Relaxed surfaces of Zr3O (P6322)

Miller indices refer to the conventional cell with roughly a = 5.7 Å, c = 5.2 Å. A slab's termination, or an adsorbate's site, needn't be the most stable one. Unless it was free, the lattice is the bulk crystal's, which may come from another functional.

A (11-21) slab (20 O and 60 Zr atoms), relaxed in r2SCAN with the first 26 atoms held:
80
Lattice="7.6768 0 0 -2.8768 15.0816 0 0 0 27.4105" pbc="T T F"
Zr 2.425 2.186 11.446
Zr 4.545 4.749 11.446
Zr 0.986 9.727 11.446
Zr 3.107 12.29 11.446
O 2.959 6.02 12.464
O 1.521 13.561 12.464
Zr 4.89 2.305 13.531
Zr -0.707 4.777 13.482
Zr 1.414 7.34 13.482
Zr 3.452 9.846 13.531
Zr -2.145 12.318 13.482
Zr -0.025 14.881 13.482
O 2.638 2.051 13.705
O 1.2 9.592 13.705
Zr 0.386 1.839 13.928
Zr 2.466 4.311 13.879
Zr 4.504 6.817 13.928
Zr -1.052 9.38 13.928
Zr 1.027 11.852 13.879
Zr 3.066 14.357 13.928
O 6.477 3.11 14.946
O 5.038 10.65 14.946
Zr 2.811 1.867 15.964
Zr 4.932 4.43 15.964
Zr 1.373 9.407 15.964
Zr 3.493 11.971 15.964
O 3.519 11.845 7.792
Zr 2.098 13.135 8.511
O 4.707 0.285 8.584
Zr 1.379 3.054 8.6
O 3.295 7.835 8.584
Zr 6.93 0.57 8.728
Zr 3.484 5.592 8.665
Zr 5.534 8.082 8.677
Zr -0.046 10.629 8.656
Zr 3.12 10.093 8.837
Zr 5.092 12.625 8.938
Zr 2.497 0.181 9.023
Zr 4.48 2.57 9.048
Zr 6.564 5.134 8.991
Zr 1.075 7.691 9.039
O 0.874 1.368 10.003
O -0.546 8.91 9.989
Zr 5.543 10.255 10.937
Zr 4.866 0.136 10.99
Zr 7.009 2.715 10.991
Zr 1.38 5.212 11.015
Zr 3.442 7.676 10.992
Zr -0.064 12.732 11.027
O -0.89 4.959 11.222
O -2.32 12.505 11.204
Zr -1.055 7.221 11.397
Zr -2.48 14.751 11.407
Zr -0.716 6.939 16
Zr -2.151 14.482 16.019
O 4.72 6.686 16.213
O 3.275 14.204 16.184
Zr 5.969 1.386 16.39
Zr 0.339 3.88 16.423
Zr 4.533 8.958 16.394
Zr -1.103 11.437 16.416
Zr 1.025 14.002 16.41
Zr 2.483 6.454 16.48
O 2.299 0.202 17.42
O 0.853 7.744 17.41
Zr 0.791 1.539 18.38
Zr -0.619 9.136 18.379
Zr 1.355 11.511 18.375
Zr 3.511 14.032 18.423
Zr 4.875 6.427 18.472
Zr 2.761 4.023 18.562
Zr 0.323 6.005 18.671
Zr 4.533 11.099 18.735
Zr -1.036 13.565 18.748
Zr 3.903 0.974 18.756
O 0.499 3.752 18.824
Zr 2.415 8.585 18.804
O -0.905 11.329 18.827
Zr 5.934 3.596 18.896
O 4.387 4.737 19.626

A (11-21) slab (10 O and 30 Zr atoms), relaxed in r2SCAN with the first 16 atoms held:
40
Lattice="7.6768 0 0 1.4384 7.5408 0 0 0 26.3927" pbc="T T F"
O 6.477 1.124 11.446
Zr 2.811 2.325 12.513
Zr 8.449 4.831 12.464
Zr 6.329 7.395 12.464
O 2.638 0.066 12.687
Zr 0.386 0.32 12.862
Zr 5.984 2.791 12.911
Zr 3.863 5.355 12.911
O 2.318 4.034 13.928
Zr 2.852 0.201 14.946
Zr 0.732 2.764 14.946
Zr 6.329 5.236 14.995
O 6.156 2.976 15.17
Zr 3.904 3.23 15.344
Zr 5.942 0.724 15.393
Zr 1.825 5.702 15.393
O 4.728 1.817 7.565
Zr 2.833 6.602 7.587
Zr 6.969 1.603 7.656
Zr 4.857 4.053 7.65
Zr 2.472 1.991 8.013
Zr 8.026 4.501 7.968
Zr 5.894 7.142 8.003
O 4.406 5.77 8.966
Zr 4.933 1.927 9.98
Zr 2.8 4.506 9.968
Zr 8.394 6.972 9.985
O 8.234 4.688 10.201
Zr 8.023 2.443 10.442
Zr 5.987 4.947 10.355
Zr 3.909 7.422 10.432
O 5.82 6.926 16.395
Zr 6.425 3.096 17.434
Zr 4.2 5.716 17.351
Zr 0.719 0.574 17.531
Zr 3.887 1.107 17.725
Zr 7.434 6.095 17.657
O 1.996 5.834 17.793
Zr 1.726 3.597 17.87
O 7.983 2.3 18.595

A (0001) slab (6 O and 18 Zr atoms), relaxed in r2SCAN with the first 8 atoms held:
24
Lattice="5.6504 0 0 -2.8252 4.8934 0 0 0 29.2909" pbc="T T F"
Zr 1.921 0 12.697
Zr -0.96 1.663 12.697
Zr 1.865 3.23 12.697
O 0 3.262 13.996
Zr 3.73 0 15.295
Zr 0.96 1.663 15.295
Zr -1.865 3.23 15.295
O 2.825 1.631 16.594
Zr -0.917 1.637 7.566
Zr 1.866 3.281 7.566
Zr -0.949 4.869 7.566
O 0 3.262 8.836
Zr 3.716 0.013 10.066
Zr 0.978 1.669 10.066
Zr 3.782 3.212 10.066
O 2.825 1.631 11.387
Zr 1.931 0.014 17.913
Zr 4.673 1.665 17.913
Zr 1.872 3.214 17.913
O 0 3.262 19.15
Zr 3.694 0.027 20.454
Zr 1.002 1.681 20.454
Zr 3.78 3.185 20.454
O 2.825 1.631 21.431

A (10-10) slab (6 O and 18 Zr atoms), relaxed in r2SCAN with the first 8 atoms held:
24
Lattice="5.1967 0 0 0 5.6504 0 0 0 28.049" pbc="T T F"
O 1.299 0 12.393
Zr 2.598 1.865 12.426
Zr 0 3.786 12.426
Zr 0 0.96 13.992
O 3.898 2.825 14.025
Zr 2.598 4.69 13.992
Zr 2.598 1.921 15.656
Zr 0 3.73 15.656
Zr 0.129 1.066 7.649
O 1.299 2.825 7.623
Zr 2.469 4.584 7.649
O 3.898 0 9.048
Zr 2.637 1.85 9.079
Zr 5.158 3.8 9.079
Zr 0.01 0.9 10.765
Zr 2.589 4.75 10.765
Zr 5.191 0.958 17.325
O 1.299 2.825 17.267
Zr 2.604 4.692 17.325
Zr 2.598 1.884 18.871
Zr 0.001 3.766 18.871
O 3.898 0 19.047
Zr 0.066 1.081 20.422
Zr 2.532 4.569 20.422

A (11-20) slab (16 O and 48 Zr atoms), relaxed in r2SCAN:
64
Lattice="5.1967 0 0 0 19.5735 0 0 0 26.3008" pbc="T T F"
O 3.682 13.063 7.711
O 1.515 16.297 7.711
Zr 2.598 14.68 8.44
Zr 2.654 11.452 8.515
Zr 2.543 17.908 8.515
Zr 2.587 1.751 8.556
Zr 2.598 4.893 8.63
Zr 2.609 8.035 8.556
Zr 0.01 12.955 9.179
Zr 5.187 16.406 9.179
Zr 0.058 0.045 9.5
Zr 5.168 3.276 9.503
Zr 0.029 6.51 9.503
Zr 5.138 9.742 9.5
O 1.284 11.374 10.266
O 3.913 17.986 10.266
O 1.336 1.671 10.368
O 3.861 8.116 10.368
Zr 2.657 0.046 11.24
Zr 2.539 9.741 11.24
Zr 2.557 12.979 11.267
Zr 2.639 16.381 11.267
Zr 2.588 3.242 11.401
Zr 2.608 6.545 11.401
Zr 5.153 11.452 12.111
Zr 0 14.68 12.1
Zr 0.043 17.908 12.111
Zr 0.013 1.659 12.246
Zr 5.183 8.127 12.246
Zr 0 4.893 12.329
O 3.894 13.062 13.071
O 1.302 16.299 13.071
O 3.901 3.275 13.229
O 1.296 6.512 13.229
Zr 2.598 14.68 13.972
Zr 2.585 11.446 14.055
Zr 2.612 17.914 14.055
Zr 2.642 1.665 14.19
Zr 2.598 4.893 14.201
Zr 2.555 8.121 14.19
Zr 0.01 13.029 14.9
Zr 5.187 16.332 14.9
Zr 0.041 3.192 15.034
Zr 5.156 6.594 15.034
Zr 5.138 9.833 15.061
Zr 0.059 19.528 15.061
O 1.263 11.458 15.933
O 3.934 17.902 15.933
O 1.314 1.587 16.035
O 3.882 8.199 16.035
Zr 2.54 9.832 16.801
Zr 2.627 13.063 16.798
Zr 2.569 16.297 16.798
Zr 2.657 19.528 16.801
Zr 2.589 3.168 17.122
Zr 2.608 6.619 17.122
Zr 0.011 11.538 17.745
Zr 0 14.68 17.671
Zr 5.186 17.822 17.745
Zr 5.141 1.665 17.785
Zr 0.055 8.121 17.785
Zr 0 4.893 17.861
O 4.113 3.276 18.589
O 1.083 6.51 18.589

A (11-22) slab (12 O and 36 Zr atoms), relaxed in r2SCAN:
48
Lattice="7.6768 0 0 0 9.7868 0 0 0 25.2504" pbc="T T F"
Zr 6.622 3.211 7.687
Zr 6.627 6.601 7.663
O 0.659 8.102 7.718
Zr 6.646 0.015 7.761
O 4.503 6.503 7.962
Zr 2.33 6.647 8.095
Zr 2.003 3.32 8.3
Zr 2.026 9.782 8.287
Zr 4.536 1.704 9.447
Zr 4.584 4.869 9.377
Zr 4.568 8.178 9.401
O 2.265 1.608 9.75
O 6.131 3.259 9.852
Zr 0.101 8.067 10.025
Zr 0.014 1.646 10.109
Zr 0.012 4.877 10.056
Zr 2.513 6.545 11.299
Zr 2.543 9.78 11.341
Zr 2.477 3.171 11.394
O 0.28 6.51 11.635
O 4.102 8.147 11.628
Zr 5.698 6.56 11.936
Zr 5.629 0.002 12.039
Zr 5.656 3.233 12.027
Zr 0.445 4.895 13.211
Zr 0.418 8.127 13.223
Zr 0.376 1.667 13.315
O 5.794 1.616 13.615
O 1.972 3.253 13.622
Zr 3.531 4.886 13.91
Zr 3.597 8.065 13.856
Zr 3.562 1.651 13.952
Zr 6.06 6.54 15.141
Zr 5.973 3.174 15.226
Zr 6.062 9.77 15.194
O 7.619 8.152 15.399
O 3.809 6.501 15.501
Zr 1.506 3.284 15.849
Zr 1.538 6.597 15.803
Zr 1.491 9.763 15.873
Zr 4.048 4.889 16.963
Zr 4.071 8.213 16.95
Zr 3.744 1.754 17.156
O 1.571 1.61 17.288
O 5.415 3.209 17.533
Zr 7.104 4.908 17.489
Zr 7.124 1.707 17.588
Zr 7.128 8.104 17.564

A (20-21) slab (20 O and 60 Zr atoms), relaxed in r2SCAN:
80
Lattice="5.6504 0 0 0 22.9754 0 0 0 26.0681" pbc="T T F"
Zr 3.888 2.411 7.8
Zr 1.679 10.759 8.067
Zr 4.556 22.3 8.096
O 2.842 0.584 8.42
Zr 0.86 7.741 8.524
O 5.605 11.826 8.5
Zr 3.693 19.254 8.565
Zr 1.825 4.529 8.71
Zr 4.649 16.239 8.688
O 5.558 20.503 8.75
O 2.697 8.966 8.777
Zr 3.91 12.975 9.002
Zr 0.93 1.545 9.056
Zr 4.611 10.006 9.281
Zr 1.846 21.574 9.26
Zr 0.779 18.639 9.644
Zr 3.576 7.098 9.685
Zr 2.008 15.538 10.055
Zr 4.748 3.986 10.157
Zr 1.02 12.464 10.366
Zr 3.796 0.985 10.518
O 0.094 16.685 10.549
O 2.879 5.16 10.578
Zr 1.888 9.469 10.869
O 2.867 13.625 10.899
Zr 4.764 20.981 10.878
O 0.023 2.123 11.09
Zr 1.006 6.317 11.228
Zr 3.876 17.819 11.223
Zr 4.762 14.802 11.422
Zr 1.887 3.312 11.558
Zr 3.79 11.761 11.905
Zr 0.97 0.274 11.965
Zr 4.683 8.643 12.287
Zr 1.908 20.158 12.271
Zr 1.036 17.153 12.539
Zr 3.826 5.633 12.612
O 2.861 9.897 12.859
O 0.063 21.367 12.888
Zr 1.994 14.106 12.959
Zr 4.819 2.617 13.109
O 0.036 6.825 13.209
O 2.888 18.33 13.181
Zr 1.001 11.09 13.456
Zr 3.862 22.544 13.529
Zr 1.858 8.079 13.781
Zr 4.733 19.54 13.797
Zr 3.795 16.449 14.103
Zr 0.965 4.962 14.163
Zr 4.712 13.41 14.51
Zr 1.937 1.921 14.646
Zr 3.831 10.405 14.84
Zr 1.051 21.879 14.845
O 2.848 14.599 14.978
O 0.042 3.097 15.169
Zr 4.713 7.253 15.199
Zr 1.938 18.716 15.19
O 2.919 0.038 15.52
O 0.054 11.562 15.49
Zr 0.971 15.737 15.55
Zr 3.845 4.258 15.702
Zr 1.923 12.736 15.911
Zr 4.833 1.184 16.014
Zr 0.751 9.624 16.383
Zr 3.604 21.059 16.424
Zr 1.786 6.717 16.787
Zr 4.672 18.124 16.808
Zr 3.755 15.177 17.012
Zr 1.085 3.747 17.066
O 5.522 7.756 17.291
O 2.733 19.195 17.318
Zr 1.824 0.483 17.38
Zr 4.651 12.193 17.358
Zr 3.685 8.981 17.544
Zr 0.868 20.443 17.503
O 2.78 4.896 17.569
O 0.017 16.138 17.648
Zr 4.505 5.963 18.001
Zr 1.731 17.398 17.972
Zr 1.063 14.311 18.269

A (21-31) slab (12 O and 36 Zr atoms), relaxed in r2SCAN with the first 19 atoms held:
48
Lattice="7.6768 0 0 -2.7205 10.7417 0 0 0 25.321" pbc="T T F"
Zr 1.825 8.692 10.672
O 6.477 1.811 10.851
Zr 0.773 5.653 10.985
Zr 3.863 6.265 11.298
Zr 2.811 3.226 11.612
Zr 5.984 3.771 11.891
Zr 4.89 0.81 12.135
O 2.638 1.068 12.303
Zr 0.386 1.355 12.414
O 2.318 5.216 12.594
Zr 4.291 9.058 12.727
Zr -0.296 9.67 13.041
Zr -1.348 6.631 13.354
Zr 1.825 7.176 13.633
Zr 0.732 4.215 13.878
O 6.156 4.473 14.046
Zr 3.904 4.76 14.156
O -1.841 8.621 14.336
Zr 2.852 1.721 14.47
Zr -1.421 9.696 7.745
Zr 1.925 10.007 7.899
Zr 0.653 7.192 8.192
Zr 3.871 7.671 8.474
O 0.539 4.983 8.656
Zr 2.771 4.781 8.802
Zr 5.984 5.236 9.08
O 0.24 9.191 9.102
Zr 4.861 2.26 9.325
Zr 0.299 2.9 9.561
Zr 4.255 10.509 9.875
Zr 2.498 0.39 10.155
Zr -1.337 8.15 10.398
O 4.079 8.372 10.597
Zr 5.94 2.363 14.824
Zr 2.164 9.987 15.197
Zr -2.32 10.608 15.39
Zr 4.244 7.63 15.547
O 2.029 7.808 15.831
Zr -0.189 8.187 15.79
O 4.369 1.249 16.115
Zr -1.282 5.172 16.213
Zr 1.728 5.745 16.544
Zr 0.687 2.787 16.83
Zr 3.89 3.27 16.98
Zr 2.622 0.435 17.291
Zr 6.045 0.792 17.468
O 0.282 4.698 17.54
O 0.502 0.758 17.579
